Relaxed structures from a DFT study of these cases:
- an O vacancy with added H near the interface of amorphous HfO2 on amorphous InGa3Zn2O8
- an O vacancy near the interface of amorphous HfO2 on amorphous InGa3Zn2O8

They can include metastable forms and reference structures, such as a clean host or a free molecule. Learned potentials proposed many of the starting structures, and made any amorphous part.

A periodic cell (Ga30HHf40In10O159Zn20, charge +3), relaxed in r2SCAN:
260
Lattice="11 0 0 0 11 0 0 0 25.96" pbc="T T T"
O 6.32 8.418 0.011
Ga 0.863 4.881 0.222
O 0.618 1.357 0.402
Ga 1.825 9.378 0.578
O 4.312 0.004 0.671
O 4.533 5.77 0.725
O 0.575 8.052 0.823
O 3.474 8.485 0.929
Zn 4.772 1.91 1
O 10.277 5.868 0.979
In 9.721 2.474 1.121
O 7.719 9.985 1.342
O 1.839 5.541 1.706
O 7.203 5.9 1.735
Zn 7.294 0.878 1.752
Zn 7.105 8.008 1.812
In 9.79 9.841 1.892
O 1.017 10.372 1.967
Ga 1.396 1.314 2.141
Zn 5.749 4.589 2.076
Ga 4.532 9.79 2.114
O 3.149 2.045 2.168
O 6.229 2.635 2.172
Ga 0.514 6.81 2.303
O 0.598 3.067 2.417
In 3.489 6.797 2.447
O 9.064 7.826 2.396
O 9.349 0.89 2.506
O 8.913 3.752 2.618
Ga 8.9 5.644 2.578
Zn 2.604 3.86 2.681
O 5.279 8.095 2.873
O 5.799 0.069 3.004
O 1.719 7.887 3.198
O 4.25 4.868 3.325
O 3.36 10.218 3.482
O 10.589 5.838 3.599
Zn 4.1 1.058 3.676
Zn 7.525 2.937 3.676
Ga 1.539 9.703 3.752
Ga 0.157 4.108 3.91
O 1.167 0.789 4.069
O 10.283 9.686 4.112
O 8.169 6.09 4.35
In 10.072 0.853 4.544
Ga 6.764 10.652 4.493
O 1.887 4.358 4.613
In 9.073 7.96 4.572
Ga 5.51 7.821 4.731
O 3.591 6.905 4.781
O 7.118 8.891 4.756
O 8.001 1.028 4.968
O 10.278 3.012 5.106
O 6.615 3.694 5.146
Ga 3.543 5.048 5.077
O 3.704 2.121 5.179
O 1.648 9.33 5.61
Ga 7.333 5.255 5.723
In 1.928 1.394 5.946
O 5.924 6.421 5.86
O 5.842 0.26 5.975
Ga 2.773 7.989 6.019
Zn 5.08 2.957 6.128
O 4.556 8.7 6.31
O 10.89 0.432 6.594
O 9.773 7.868 6.558
Zn 10.975 9.377 6.576
Ga 7.398 1.12 6.788
Ga 10.47 3.44 6.878
O 3.778 4.604 6.913
Ga 4.681 10.386 7.055
O 3.014 0.128 7.321
O 1.231 2.874 7.285
O 10.871 5.144 7.426
O 8.214 5.165 7.401
O 6.285 2.401 7.508
Zn 1.802 5.152 7.477
O 2.13 7.158 7.517
Zn 5.577 7.349 7.48
O 9.184 2.377 7.693
Ga 9.566 6.464 7.719
O 8.343 10.739 7.679
Ga 9.936 0.638 8.22
O 7.259 7.73 8.399
O 0.346 9.766 8.595
O 5.671 10.374 8.612
Ga 2.129 10.32 8.732
In 7.668 3.501 8.781
Ga 7.405 9.524 8.814
Ga 4.336 4.665 8.855
Zn 1.959 2.462 8.951
O 4.593 6.674 8.991
Zn 5.426 1.463 9.183
O 3.921 2.825 9.175
Ga 2.768 7.296 9.29
O 3.367 9.114 9.364
O 6.122 4.649 9.547
O 2.541 5.358 9.525
O 9.959 7.073 9.502
O 7.294 1.566 9.606
O 2.011 0.682 9.909
Ga 10.666 8.787 10.014
O 10.146 0.962 10.05
In 6.497 6.674 10.135
O 8.854 9.514 10.171
Ga 4.697 9.84 10.529
O 1.323 7.775 10.558
O 6.376 8.945 10.645
O 1.489 3.049 10.748
O 4.865 0.629 10.897
Ga 8.5 1.349 10.865
O 8.796 3.2 11.066
Ga 9.905 6.321 11.193
Zn 0.712 0.303 11.28
In 3.36 1.954 11.256
Ga 2.083 4.813 11.258
O 8.132 6.101 11.5
O 0.165 5.065 11.57
Ga 7.788 9.535 11.669
O 3.682 3.96 11.788
In 10.711 2.991 11.873
O 5.423 6.464 11.927
O 0.018 9.508 11.893
O 4.211 9.135 12.195
O 7.761 0.303 12.293
Ga 1.159 7.949 12.42
Zn 8.019 4.363 12.469
H 7.856 7.366 12.479
Ga 5.018 4.846 12.559
O 2.437 0.719 12.69
O 10.75 1.169 12.846
O 2.128 6.197 12.802
O 10.449 7.092 12.966
Zn 5.545 8.022 13.034
O 7.723 8.22 13.015
O 6.376 3.736 13.159
Zn 10.143 10.394 13.441
O 1.197 3.403 13.493
Zn 3.293 10.092 13.465
O 9.582 4.156 13.675
Hf 0.386 5.233 13.816
O 1.95 8.461 14.052
Hf 7.116 0.83 14.263
Hf 1.5 1.507 14.308
O 4.374 5.174 14.36
Zn 9.149 7.417 14.626
Hf 3.163 6.826 14.681
O 4.902 7.899 14.845
O 8.694 10.671 14.75
O 5.468 1.925 14.958
O 0.326 10.732 15.037
Hf 5.684 3.929 15.196
O 5.958 10.503 15.166
O 2.95 10.707 15.242
O 8.263 2.177 15.303
O 1.689 5.555 15.355
O 10.138 5.885 15.457
O 2.857 2.311 15.588
O 7.295 5.047 15.581
O 0.192 2.153 15.769
Hf 9.096 4.074 15.812
O 7.998 7.997 16.016
Hf 9.747 0.832 16.118
Hf 1.45 9.415 16.145
Hf 4.399 0.754 16.318
Hf 6.092 8.786 16.374
O 2.618 7.649 16.547
O 10.881 8.077 16.642
O 10.909 4.141 17.031
O 5.366 3.993 17.148
Hf 0.672 6.193 17.072
Hf 1.719 2.985 17.175
O 4.62 9.759 17.438
O 5.444 7.195 17.533
O 9.983 10.392 17.511
O 5.89 1.153 17.661
O 8.41 4.298 17.688
Hf 9.025 8.521 17.779
O 2.025 10.235 17.79
O 9.411 1.861 17.871
Hf 6.793 5.592 17.879
O 7.292 9.628 17.947
O 3.425 1.869 17.958
O 2.138 4.827 18.001
Hf 3.614 8.072 18.405
O 0.919 1.806 18.584
O 8.177 6.861 18.657
Hf 5.227 2.825 18.87
Hf 10.023 3.664 18.92
O 10.716 5.782 18.872
O 1.622 7.539 18.941
Hf 10.114 0.482 19.241
Hf 6.49 0.047 19.335
Hf 2.652 0.496 19.387
O 6.066 4.756 19.499
O 10.097 8.432 19.528
O 3.807 6.458 19.653
O 6.921 2.111 19.817
Hf 1.761 5.642 19.929
O 4.631 0.94 20.016
O 3.325 9.456 19.982
O 8.412 10.824 20.121
O 8.803 4.545 20.23
O 0.779 10.768 20.171
O 0.692 3.937 20.316
O 9.839 2.113 20.478
O 4.151 3.455 20.469
Hf 9.439 6.503 20.453
Hf 0.889 8.764 20.537
O 6.165 9.803 20.964
O 2.327 1.641 21.127
Hf 4.716 5.348 21.224
Hf 7.593 3.295 21.338
O 0.389 6.792 21.258
O 8.049 7.704 21.307
Hf 0.527 2.348 21.577
O 2.637 5.604 21.746
Hf 8.134 9.639 21.842
Hf 4.367 9.07 21.866
O 10.292 9.468 21.942
O 6.617 4.925 22.022
O 5.29 7.214 22.005
Hf 4.178 2.045 22.061
O 2.296 8.444 22.081
O 9.13 5.712 22.438
O 6.202 2.169 22.511
O 4.183 10.985 22.518
O 4.228 4.016 22.931
O 8.681 2.863 22.973
Hf 7.251 6.694 22.959
Hf 1.643 6.779 23.101
O 0.435 0.967 23.244
O 0.46 3.524 23.157
O 7.254 8.715 23.512
O 8.705 10.78 23.5
Hf 10.69 10.174 23.77
Hf 9.628 4.444 23.932
O 3.163 1.743 24.033
O 0.355 8.226 23.97
O 4.29 8.948 24.002
Hf 7.095 2.222 24.435
O 3.12 6.398 24.404
O 0.325 5.816 24.528
O 5.82 6.002 24.474
Hf 3.928 10.882 24.573
O 6.076 0.324 24.67
Hf 1.259 2.217 24.696
O 8.536 6.515 24.712
Hf 4.141 4.516 24.83
O 1.926 10.316 24.974
O 8.025 3.932 25.127
Hf 7.521 9.998 25.178
O 5.416 3.022 25.421
Hf 10.214 7.388 25.417
Hf 4.665 7.495 25.364
O 2.328 3.854 25.5
O 9.626 9.428 25.521
O 10.669 3.527 25.556
Zn 7.214 5.52 25.835
O 8.198 1.283 25.902

A periodic cell (Ga30HHf40In10O159Zn20, charge +3), relaxed in r2SCAN:
260
Lattice="11 0 0 0 11 0 0 0 25.96" pbc="T T T"
O 6.315 8.419 0.011
Ga 0.86 4.885 0.219
O 0.614 1.36 0.401
Ga 1.821 9.378 0.572
O 4.303 0.005 0.67
O 4.528 5.772 0.724
O 0.582 8.042 0.816
O 3.47 8.485 0.925
Zn 4.765 1.911 0.996
O 10.271 5.867 0.979
In 9.718 2.473 1.119
O 7.712 9.985 1.345
Zn 7.288 0.88 1.749
O 1.833 5.538 1.707
O 7.201 5.9 1.732
Zn 7.104 8.006 1.808
In 9.784 9.845 1.888
O 1.011 10.37 1.961
Ga 1.392 1.312 2.139
Zn 5.744 4.59 2.064
Ga 4.526 9.788 2.108
O 3.145 2.043 2.171
O 6.223 2.634 2.167
Ga 0.507 6.809 2.301
O 0.598 3.065 2.424
In 3.482 6.795 2.441
O 9.067 7.826 2.389
O 9.344 0.891 2.506
O 8.909 3.749 2.615
Ga 8.9 5.639 2.571
Zn 2.599 3.858 2.679
O 5.275 8.093 2.864
O 5.793 0.068 3.001
O 1.712 7.883 3.199
O 4.249 4.862 3.32
O 3.354 10.211 3.478
O 10.587 5.834 3.6
Zn 4.092 1.051 3.675
Zn 7.516 2.94 3.667
Ga 1.53 9.7 3.746
Ga 0.162 4.107 3.917
O 1.164 0.782 4.069
O 10.281 9.684 4.107
O 8.166 6.087 4.342
In 10.072 0.852 4.541
Ga 6.764 10.644 4.482
O 1.889 4.364 4.623
In 9.076 7.956 4.564
Ga 5.508 7.815 4.718
O 7.116 8.883 4.748
O 3.59 6.903 4.772
O 8.005 1.01 4.975
O 10.282 3.008 5.111
O 6.609 3.685 5.142
Ga 3.553 5.046 5.072
O 3.699 2.097 5.191
O 1.645 9.331 5.606
Ga 7.332 5.248 5.712
O 5.918 6.41 5.844
O 5.842 0.248 5.968
In 1.925 1.362 5.955
Ga 2.767 7.987 6.007
Zn 5.081 2.937 6.125
O 4.552 8.695 6.301
O 9.777 7.86 6.549
O 10.887 0.425 6.598
Zn 10.977 9.372 6.582
Ga 7.396 1.091 6.788
Ga 10.484 3.427 6.882
O 3.786 4.593 6.907
Ga 4.685 10.377 7.051
O 3.015 0.099 7.332
O 1.243 2.858 7.291
O 10.882 5.133 7.426
O 8.216 5.157 7.387
O 6.294 2.383 7.503
Zn 1.814 5.135 7.456
O 2.127 7.152 7.507
Zn 5.576 7.353 7.455
O 9.201 2.376 7.708
Ga 9.572 6.449 7.698
O 8.345 10.734 7.708
Ga 9.943 0.638 8.229
O 7.246 7.736 8.392
O 0.362 9.752 8.595
O 5.666 10.372 8.609
In 7.666 3.491 8.765
Ga 4.342 4.648 8.847
Ga 2.147 10.297 8.755
Ga 7.399 9.526 8.854
Zn 1.979 2.442 8.954
O 4.58 6.666 8.962
Zn 5.434 1.429 9.183
O 3.944 2.809 9.168
Ga 2.753 7.279 9.281
O 3.365 9.09 9.431
O 6.138 4.665 9.54
O 2.547 5.342 9.519
O 9.921 7.069 9.487
O 7.294 1.578 9.625
O 2.031 0.668 9.917
Ga 10.653 8.799 10.013
O 10.163 0.948 10.061
In 6.439 6.706 10.1
O 8.863 9.508 10.199
O 1.283 7.731 10.542
O 6.412 8.954 10.633
Ga 4.712 9.818 10.586
O 1.528 3.025 10.758
O 4.883 0.612 10.911
Ga 8.508 1.313 10.869
O 8.825 3.173 11.074
Ga 10.014 6.329 11.16
Zn 0.749 0.289 11.302
In 3.389 1.946 11.265
Ga 2.107 4.797 11.259
O 0.185 5.015 11.546
O 8.183 6.068 11.525
Ga 7.829 9.459 11.737
O 3.717 3.963 11.764
In 10.745 2.954 11.876
O 5.497 6.472 11.941
O 0.041 9.508 11.892
H 7.968 6.811 12.184
O 7.792 0.278 12.307
O 4.304 9.109 12.263
Ga 1.173 7.951 12.41
Zn 8.036 4.237 12.499
Ga 5.031 4.864 12.554
O 2.476 0.7 12.696
O 2.14 6.194 12.782
O 10.789 1.154 12.87
O 10.48 7.073 12.893
O 7.751 8.181 13.05
Zn 5.694 8.016 13.104
O 6.365 3.735 13.167
O 1.207 3.4 13.509
Zn 3.339 10.077 13.492
Zn 10.148 10.382 13.453
O 9.598 4.143 13.671
Hf 0.386 5.24 13.804
O 1.965 8.471 14.037
Hf 7.143 0.816 14.272
Hf 1.546 1.494 14.322
O 4.357 5.183 14.339
Zn 8.965 7.414 14.528
Hf 3.169 6.847 14.672
O 8.706 10.668 14.786
O 4.91 7.893 14.871
O 5.502 1.926 14.965
O 0.328 10.714 15.034
Hf 5.641 3.93 15.203
O 5.958 10.507 15.18
O 8.306 2.192 15.286
O 1.672 5.59 15.339
O 2.943 10.738 15.251
O 10.088 5.945 15.4
O 2.911 2.349 15.582
O 7.251 5.066 15.563
O 0.286 2.096 15.827
Hf 9.058 4.129 15.792
Hf 9.77 0.846 16.127
O 7.963 7.974 16.061
Hf 1.442 9.418 16.159
Hf 4.414 0.767 16.322
Hf 6.083 8.8 16.398
O 2.619 7.663 16.545
O 10.884 8.094 16.679
O 10.886 4.157 16.976
Hf 0.648 6.204 17.053
Hf 1.731 2.989 17.174
O 5.349 4.008 17.153
O 4.608 9.784 17.453
O 9.97 10.407 17.524
O 5.425 7.215 17.562
O 5.894 1.171 17.67
O 8.392 4.318 17.675
Hf 9.021 8.529 17.78
O 2.009 10.243 17.802
O 9.414 1.876 17.874
Hf 6.778 5.618 17.885
O 3.42 1.871 17.96
O 2.112 4.843 17.99
O 7.287 9.645 17.964
Hf 3.6 8.087 18.412
O 0.919 1.839 18.609
O 8.165 6.873 18.673
Hf 5.225 2.838 18.876
Hf 10.02 3.68 18.901
O 10.702 5.79 18.855
O 1.613 7.556 18.95
Hf 6.487 0.059 19.345
Hf 10.104 0.5 19.252
Hf 2.645 0.507 19.393
O 6.05 4.776 19.497
O 10.084 8.438 19.538
O 3.791 6.466 19.656
O 6.918 2.127 19.824
Hf 1.751 5.659 19.923
O 4.627 0.953 20.023
O 3.32 9.47 19.99
O 8.406 10.842 20.137
O 8.793 4.551 20.213
O 0.769 10.782 20.177
O 0.676 3.959 20.317
Hf 9.43 6.507 20.45
O 9.826 2.135 20.481
O 4.143 3.463 20.468
Hf 0.875 8.776 20.541
O 6.16 9.809 20.971
O 2.323 1.652 21.134
Hf 4.707 5.355 21.222
Hf 7.604 3.301 21.342
O 0.38 6.799 21.256
O 8.047 7.708 21.316
Hf 0.523 2.366 21.57
O 2.627 5.607 21.744
Hf 8.129 9.644 21.848
Hf 4.36 9.076 21.866
O 10.286 9.477 21.946
O 6.612 4.927 22.018
O 5.284 7.219 22.006
Hf 4.177 2.051 22.06
O 2.288 8.448 22.083
O 9.12 5.7 22.431
O 6.201 2.176 22.514
O 4.179 10.991 22.519
O 4.223 4.021 22.929
O 8.681 2.861 22.983
Hf 7.245 6.694 22.956
Hf 1.637 6.783 23.098
O 0.428 0.975 23.241
O 0.457 3.532 23.158
O 7.25 8.716 23.517
O 8.7 10.784 23.507
Hf 10.687 10.182 23.773
Hf 9.623 4.449 23.936
O 3.16 1.748 24.035
O 0.345 8.229 23.968
O 4.284 8.952 24.003
Hf 7.092 2.224 24.436
O 3.115 6.401 24.402
O 0.32 5.821 24.529
O 5.815 6.004 24.473
Hf 3.922 10.887 24.571
O 6.071 0.326 24.673
Hf 1.254 2.22 24.692
O 8.535 6.512 24.707
Hf 4.135 4.518 24.828
O 1.917 10.319 24.97
O 8.022 3.932 25.133
Hf 7.515 10.001 25.18
O 5.411 3.026 25.422
Hf 10.209 7.393 25.417
Hf 4.66 7.498 25.359
O 2.324 3.857 25.5
O 9.623 9.432 25.529
O 10.666 3.529 25.557
Zn 7.21 5.523 25.831
O 8.194 1.282 25.903

A periodic cell (Ga30HHf40In10O159Zn20, charge +3), relaxed in r2SCAN:
260
Lattice="11 0 0 0 11 0 0 0 25.96" pbc="T T T"
O 6.313 8.437 0.01
Ga 0.872 4.909 0.21
O 0.615 1.382 0.398
Ga 1.815 9.398 0.559
O 4.285 0.027 0.669
O 4.515 5.791 0.728
O 0.595 8.048 0.809
O 3.461 8.502 0.924
Zn 4.75 1.93 0.988
O 10.266 5.883 0.978
In 9.716 2.496 1.11
O 7.705 9.999 1.352
Zn 7.284 0.9 1.744
O 1.819 5.553 1.721
O 7.193 5.919 1.705
Zn 7.097 8.018 1.801
In 9.779 9.864 1.875
Zn 5.717 4.614 2.006
O 1.002 10.389 1.952
Ga 1.386 1.331 2.134
Ga 4.509 9.802 2.098
O 3.138 2.058 2.181
O 6.201 2.656 2.175
Ga 0.485 6.827 2.303
O 0.589 3.083 2.433
In 3.464 6.816 2.432
O 9.073 7.841 2.379
O 9.342 0.91 2.499
Ga 8.889 5.646 2.536
O 8.88 3.759 2.61
Zn 2.586 3.874 2.677
O 5.265 8.108 2.86
O 5.778 0.08 2.982
O 1.68 7.902 3.212
O 4.247 4.861 3.315
O 3.343 10.222 3.475
O 10.557 5.848 3.606
Zn 4.083 1.064 3.681
Zn 7.467 2.981 3.662
Ga 1.511 9.725 3.734
Ga 0.15 4.124 3.924
O 1.158 0.798 4.073
O 10.275 9.694 4.103
O 8.108 6.107 4.29
Ga 6.731 10.599 4.446
In 10.061 0.865 4.522
In 9.08 7.95 4.543
O 1.869 4.386 4.649
O 3.563 6.919 4.733
Ga 5.487 7.807 4.712
O 7.104 8.852 4.753
O 7.989 0.936 4.967
O 10.249 3.006 5.091
Ga 3.556 5.06 5.055
O 3.71 2.091 5.217
O 6.656 3.599 5.263
Ga 7.291 5.261 5.648
O 1.636 9.381 5.602
O 5.83 6.351 5.805
O 5.798 0.179 5.949
In 1.935 1.342 5.966
Ga 2.736 8.008 5.958
Zn 5.051 2.932 6.217
O 4.53 8.664 6.313
O 9.768 7.882 6.54
O 10.838 0.429 6.597
Zn 10.962 9.394 6.561
Ga 7.342 0.988 6.729
Ga 10.467 3.408 6.859
O 3.769 4.576 6.878
Ga 4.673 10.334 7.102
O 3.009 0.088 7.348
O 1.206 2.82 7.298
O 10.849 5.131 7.344
O 8.221 5.192 7.283
Zn 1.77 5.131 7.359
O 2.103 7.148 7.44
Zn 5.434 7.238 7.453
O 6.302 2.234 7.591
O 9.188 2.392 7.739
Ga 9.571 6.458 7.677
O 8.284 10.77 7.797
Ga 9.906 0.634 8.224
O 7.214 7.629 8.235
In 7.627 3.613 8.548
O 0.305 9.777 8.607
O 5.733 10.321 8.616
Ga 7.392 9.375 8.787
Ga 2.122 10.275 8.753
Ga 4.17 4.603 8.855
Zn 1.833 2.433 9.013
O 4.49 6.644 9.048
O 3.834 2.749 9.116
Ga 2.697 7.268 9.226
Zn 5.516 1.539 9.254
O 5.991 4.648 9.263
O 3.383 9.082 9.337
O 2.37 5.285 9.396
O 9.885 6.98 9.495
O 1.979 0.615 9.952
In 6.5 6.561 9.973
Ga 10.63 8.678 9.966
O 9.944 0.971 10.077
O 8.827 9.393 10.124
O 7.24 2.328 10.181
O 1.302 7.745 10.444
O 6.382 8.705 10.541
Ga 4.761 9.767 10.494
O 4.888 0.584 10.771
O 1.409 2.907 10.852
O 8.087 5.355 10.941
Ga 8.32 1.08 10.98
Zn 0.538 0.267 11.113
Ga 1.9 4.735 11.148
In 3.377 1.943 11.204
Ga 9.741 6.099 11.151
O 3.663 4.094 11.469
O 0.01 4.84 11.508
Ga 7.826 9.162 11.668
Zn 7.504 3.688 11.825
O 10.984 9.449 11.808
O 5.734 6.374 12.062
O 4.308 9.097 12.196
O 7.511 10.894 12.19
In 10.596 2.864 12.261
Ga 1.117 7.885 12.311
H 6.621 6.203 12.435
O 8.583 2.156 12.474
Ga 4.768 4.854 12.602
O 2.05 6.159 12.656
O 10.382 7 12.747
O 3.067 0.939 12.945
O 0.229 1.002 12.875
O 6.132 3.769 13.128
O 7.681 8.007 13.05
Zn 5.708 8.209 13.156
Zn 3.429 10.099 13.51
Zn 10.331 10.313 13.465
O 1.249 3.426 13.615
O 9.661 4.185 13.742
Hf 0.361 5.282 13.797
O 1.959 8.492 13.907
Hf 7.354 0.906 14.13
Hf 1.777 1.53 14.344
O 4.221 5.251 14.325
Zn 8.869 7.348 14.474
Hf 3.13 6.966 14.671
O 8.847 10.729 14.675
O 4.899 7.961 14.869
O 5.747 1.948 14.995
O 6.09 10.54 15.131
O 0.392 10.67 15.065
Hf 5.476 3.91 15.219
O 8.502 2.193 15.325
O 1.649 5.708 15.304
O 2.995 10.757 15.319
O 10.052 6.02 15.399
O 3.182 2.501 15.577
O 7.126 5.033 15.553
Hf 8.982 4.186 15.725
O 0.586 1.943 15.973
Hf 9.904 0.861 16.127
O 7.988 8.001 16.059
Hf 4.59 0.766 16.277
Hf 1.459 9.452 16.252
Hf 6.135 8.86 16.386
O 2.674 7.744 16.534
O 10.919 8.098 16.732
O 10.883 4.131 16.892
Hf 0.596 6.174 17.017
Hf 1.858 2.988 17.212
O 5.301 4.035 17.181
O 4.672 9.845 17.441
O 10.021 10.416 17.532
O 5.454 7.26 17.55
O 5.969 1.206 17.696
O 8.397 4.344 17.66
Hf 9.05 8.537 17.78
O 9.511 1.878 17.884
Hf 6.776 5.634 17.864
O 2.04 10.213 17.903
O 3.479 1.838 17.958
O 2.102 4.885 17.964
O 7.33 9.673 17.971
Hf 3.646 8.13 18.419
O 1.015 1.884 18.689
O 8.176 6.886 18.667
O 10.712 5.805 18.836
Hf 5.27 2.852 18.891
Hf 10.044 3.696 18.856
O 1.661 7.605 18.99
Hf 10.149 0.517 19.272
Hf 6.535 0.079 19.36
Hf 2.696 0.533 19.416
O 6.083 4.792 19.497
O 3.827 6.474 19.629
O 10.094 8.451 19.551
O 6.967 2.148 19.844
Hf 1.776 5.701 19.905
O 4.68 0.99 20.049
O 3.439 9.496 20.001
O 8.447 10.86 20.15
O 8.823 4.559 20.192
O 0.808 10.804 20.213
O 0.697 4.006 20.315
Hf 9.44 6.513 20.438
O 9.858 2.159 20.482
O 4.16 3.485 20.461
Hf 0.878 8.796 20.547
O 6.204 9.834 20.989
O 2.366 1.667 21.165
Hf 4.729 5.375 21.202
Hf 7.651 3.328 21.345
O 0.387 6.813 21.257
O 8.075 7.722 21.326
Hf 0.565 2.408 21.545
O 2.654 5.644 21.728
Hf 4.399 9.1 21.866
Hf 8.156 9.661 21.858
O 6.627 4.944 22.016
O 5.309 7.236 22.001
O 10.3 9.501 21.96
Hf 4.213 2.073 22.061
O 2.309 8.473 22.073
O 9.125 5.692 22.421
O 4.213 0.013 22.529
O 6.232 2.201 22.525
O 4.236 4.04 22.921
Hf 7.257 6.708 22.946
O 8.705 2.869 22.998
Hf 1.653 6.809 23.082
O 0.439 1.003 23.237
O 0.479 3.555 23.155
O 7.258 8.735 23.522
O 8.711 10.805 23.522
Hf 10.706 10.214 23.778
Hf 9.645 4.461 23.929
O 3.178 1.772 24.048
O 0.361 8.254 23.968
O 4.283 8.969 24.011
Hf 7.107 2.244 24.438
O 3.122 6.414 24.397
O 0.335 5.844 24.527
O 5.817 6.02 24.474
Hf 3.927 10.907 24.569
O 6.077 0.348 24.69
Hf 1.265 2.239 24.685
O 8.548 6.534 24.695
Hf 4.139 4.534 24.813
O 1.912 10.345 24.963
O 8.044 3.947 25.139
Hf 7.519 10.016 25.178
O 5.424 3.055 25.433
Hf 10.22 7.415 25.406
Hf 4.662 7.514 25.353
O 2.335 3.878 25.507
O 9.633 9.453 25.54
O 10.681 3.551 25.559
Zn 7.223 5.542 25.807
O 8.201 1.3 25.915
